Relaxed crystal structures

YScMn4 (F-43m), relaxed in r2SCAN:
{"group": "F-43m", "cell": {"a": 7.677}, "sites": [["Y", "4a", 0, 0, 0], ["Sc", "4c", 0.25, 0.25, 0.25], ["Mn", "16e", 0.6243, 0.6243, 0.6243]]}

YMgMn4 (F-43m), relaxed in r2SCAN:
{"group": "F-43m", "cell": {"a": 7.652}, "sites": [["Y", "4a", 0, 0, 0], ["Mg", "4c", 0.25, 0.25, 0.25], ["Mn", "16e", 0.6245, 0.6245, 0.6245]]}

YMn4In (F-43m), relaxed in r2SCAN:
{"group": "F-43m", "cell": {"a": 7.608}, "sites": [["Y", "4a", 0, 0, 0], ["In", "4c", 0.25, 0.25, 0.25], ["Mn", "16e", 0.6253, 0.6253, 0.6253]]}

YThMn4 (F-43m), relaxed in r2SCAN:
{"group": "F-43m", "cell": {"a": 7.84}, "sites": [["Y", "4a", 0, 0, 0], ["Th", "4c", 0.25, 0.25, 0.25], ["Mn", "16e", 0.6257, 0.6257, 0.6257]]}

LaYMn4 (F-43m), relaxed in r2SCAN:
{"group": "F-43m", "cell": {"a": 8.012}, "sites": [["Y", "4a", 0, 0, 0], ["La", "4c", 0.25, 0.25, 0.25], ["Mn", "16e", 0.626, 0.626, 0.626]]}

YMn4Au3 (P4/mmm), relaxed in r2SCAN:
{"group": "P4/mmm", "cell": {"a": 3.366, "c": 12.39}, "sites": [["Y", "1a", 0, 0, 0], ["Au", "2h", 0.5, 0.5, 0.1592], ["Mn", "2g", 0, 0, 0.2733], ["Mn", "2h", 0.5, 0.5, 0.3864], ["Au", "1b", 0, 0, 0.5]]}

YMn6Au3 (P4/mmm), relaxed in r2SCAN:
{"group": "P4/mmm", "cell": {"a": 3.336, "c": 15.338}, "sites": [["Y", "1a", 0, 0, 0], ["Au", "2h", 0.5, 0.5, 0.1287], ["Mn", "2g", 0, 0, 0.2211], ["Mn", "2h", 0.5, 0.5, 0.3156], ["Mn", "2g", 0, 0, 0.4074], ["Au", "1d", 0.5, 0.5, 0.5]]}

YMn4Ag3 (P4/mmm), relaxed in r2SCAN:
{"group": "P4/mmm", "cell": {"a": 3.339, "c": 12.745}, "sites": [["Y", "1a", 0, 0, 0], ["Ag", "2h", 0.5, 0.5, 0.1605], ["Mn", "2g", 0, 0, 0.2763], ["Mn", "2h", 0.5, 0.5, 0.3846], ["Ag", "1b", 0, 0, 0.5]]}

YMn4Au3 (P4/mmm), relaxed in r2SCAN:
{"group": "P4/mmm", "cell": {"a": 3.379, "c": 24.544}, "sites": [["Au", "1c", 0.5, 0.5, 0], ["Y", "2g", 0, 0, 0.0787], ["Au", "2h", 0.5, 0.5, 0.1571], ["Mn", "2g", 0, 0, 0.2152], ["Mn", "2h", 0.5, 0.5, 0.272], ["Au", "2g", 0, 0, 0.3292], ["Mn", "2h", 0.5, 0.5, 0.3863], ["Mn", "2g", 0, 0, 0.4429], ["Au", "1d", 0.5, 0.5, 0.5]]}

YMn4Au3 (P4/nmm), relaxed in r2SCAN:
{"group": "P4/nmm", "origin": 1, "cell": {"a": 4.702, "c": 12.937}, "sites": [["Au", "2a", 0, 0, 0], ["Y", "2c", 0, 0.5, 0.1344], ["Mn", "2c", 0, 0.5, 0.8518], ["Au", "4f", 0, 0, 0.2776], ["Mn", "2c", 0, 0.5, 0.392], ["Mn", "2c", 0, 0.5, 0.6155], ["Mn", "2b", 0, 0, 0.5]]}
